Relaxed surfaces of SiGeS4 (P21/c)

Miller indices refer to the conventional cell with roughly a = 6.0 Å, b = 16.3 Å, c = 5.9 Å, beta = 100.2°. A slab's termination, or an adsorbate's site, needn't be the most stable one. Unless it was free, the lattice is the bulk crystal's, which may come from another functional.

A (100) slab with CO added as an adsorbate (1 C, 8 Ge, 1 O, 32 S and 8 Si atoms), relaxed in r2SCAN+rVV10 with the first 26 atoms held:
50
Lattice="5.9996 0 0 0 16.3023 0 0 0 25.7767" pbc="T T F"
S 0.896 3.127 5.735
S 3.896 5.024 5.735
S 3.821 1.206 5.821
S 0.822 6.945 5.821
Ge 2.982 3.153 6.498
Ge 5.982 4.998 6.498
Si 4.187 0.981 7.914
Si 1.187 7.17 7.914
S 0.221 0.689 8.495
S 3.221 7.462 8.495
S 3.382 2.826 8.66
S 0.382 5.325 8.66
S 0.361 8.963 8.722
S 3.222 11.076 8.705
S 0.222 13.378 8.705
S 3.36 15.49 8.722
Si 2.381 9.224 9.363
Si 5.381 15.229 9.363
Ge 3.565 11.329 10.889
Ge 0.565 13.124 10.889
S 2.695 9.363 11.476
S 5.695 15.09 11.476
S 5.903 3.113 11.607
S 2.903 5.038 11.607
S 5.642 11.264 11.669
S 2.643 13.19 11.669
S 2.854 1.214 11.798
S 5.849 6.94 11.804
Ge 1.981 3.177 12.386
Ge 4.98 4.974 12.389
Si 3.162 1.064 13.912
Si 0.157 7.081 13.918
S 5.177 0.803 14.565
S 2.322 2.918 14.571
S 5.321 5.226 14.574
S 2.176 7.345 14.562
S 2.15 10.982 14.629
S 5.155 13.467 14.626
S 2.32 15.586 14.739
S 5.313 8.84 14.787
Si 1.346 9.135 15.371
Si 4.345 15.314 15.363
Ge 2.546 11.307 16.792
Ge 5.545 13.145 16.79
S 1.704 9.36 17.466
S 4.694 15.088 17.461
C 2.361 1.293 17.553
S 4.632 11.274 17.554
S 1.631 13.178 17.556
O 1.401 1.272 18.143

A (100) slab (8 Ge, 32 S and 8 Si atoms), relaxed in HSE06+D4 with the first 26 atoms held:
48
Lattice="5.9996 0 0 0 16.3023 0 0 0 25.7767" pbc="T T F"
S 0.896 3.127 5.735
S 3.896 5.024 5.735
S 3.821 1.206 5.821
S 0.822 6.945 5.821
Ge 2.982 3.153 6.498
Ge 5.982 4.998 6.498
Si 4.187 0.981 7.914
Si 1.187 7.17 7.914
S 0.221 0.689 8.495
S 3.221 7.462 8.495
S 3.382 2.826 8.66
S 0.382 5.325 8.66
S 0.361 8.963 8.722
S 3.222 11.076 8.705
S 0.222 13.378 8.705
S 3.36 15.49 8.722
Si 2.381 9.224 9.363
Si 5.381 15.229 9.363
Ge 3.565 11.329 10.889
Ge 0.565 13.124 10.889
S 2.695 9.363 11.476
S 5.695 15.09 11.476
S 5.903 3.113 11.607
S 2.903 5.038 11.607
S 5.642 11.264 11.669
S 2.643 13.19 11.669
S 2.848 1.218 11.78
S 5.848 6.933 11.78
Ge 1.981 3.177 12.37
Ge 4.981 4.974 12.37
Si 3.161 1.066 13.885
Si 0.161 7.085 13.885
S 5.178 0.797 14.515
S 2.324 2.914 14.546
S 5.324 5.237 14.546
S 2.178 7.354 14.515
S 2.163 10.983 14.579
S 5.162 13.47 14.579
S 5.326 8.848 14.743
S 2.327 15.606 14.743
Si 1.355 9.144 15.319
Si 4.355 15.31 15.319
Ge 2.566 11.312 16.733
Ge 5.565 13.141 16.733
S 1.718 9.374 17.408
S 4.717 15.08 17.408
S 4.65 11.276 17.49
S 1.65 13.178 17.49

A (100) slab with CO added as an adsorbate (1 C, 8 Ge, 1 O, 32 S and 8 Si atoms), relaxed in HSE06+D4 with the first 26 atoms held:
50
Lattice="5.9996 0 0 0 16.3023 0 0 0 25.7767" pbc="T T F"
S 0.896 3.127 5.735
S 3.896 5.024 5.735
S 3.821 1.206 5.821
S 0.822 6.945 5.821
Ge 2.982 3.153 6.498
Ge 5.982 4.998 6.498
Si 4.187 0.981 7.914
Si 1.187 7.17 7.914
S 0.221 0.689 8.495
S 3.221 7.462 8.495
S 3.382 2.826 8.66
S 0.382 5.325 8.66
S 0.361 8.963 8.722
S 3.222 11.076 8.705
S 0.222 13.378 8.705
S 3.36 15.49 8.722
Si 2.381 9.224 9.363
Si 5.381 15.229 9.363
Ge 3.565 11.329 10.889
Ge 0.565 13.124 10.889
S 2.695 9.363 11.476
S 5.695 15.09 11.476
S 5.903 3.113 11.607
S 2.903 5.038 11.607
S 5.642 11.264 11.669
S 2.643 13.19 11.669
S 2.851 1.232 11.764
S 5.847 6.922 11.764
Ge 1.979 3.181 12.371
Ge 4.979 4.97 12.371
Si 3.154 1.058 13.867
Si 0.152 7.092 13.868
S 5.163 0.788 14.514
S 2.32 2.9 14.544
S 5.319 5.25 14.545
S 2.163 7.367 14.509
S 2.142 10.993 14.56
S 5.15 13.466 14.561
S 5.308 8.859 14.703
S 2.315 15.576 14.669
Si 1.33 9.157 15.297
Si 4.33 15.299 15.297
Ge 2.535 11.321 16.715
Ge 5.534 13.137 16.717
S 1.672 9.39 17.389
S 4.664 15.063 17.39
C 2.273 1.271 17.538
S 4.618 11.269 17.468
S 1.617 13.185 17.473
O 1.354 1.214 18.179
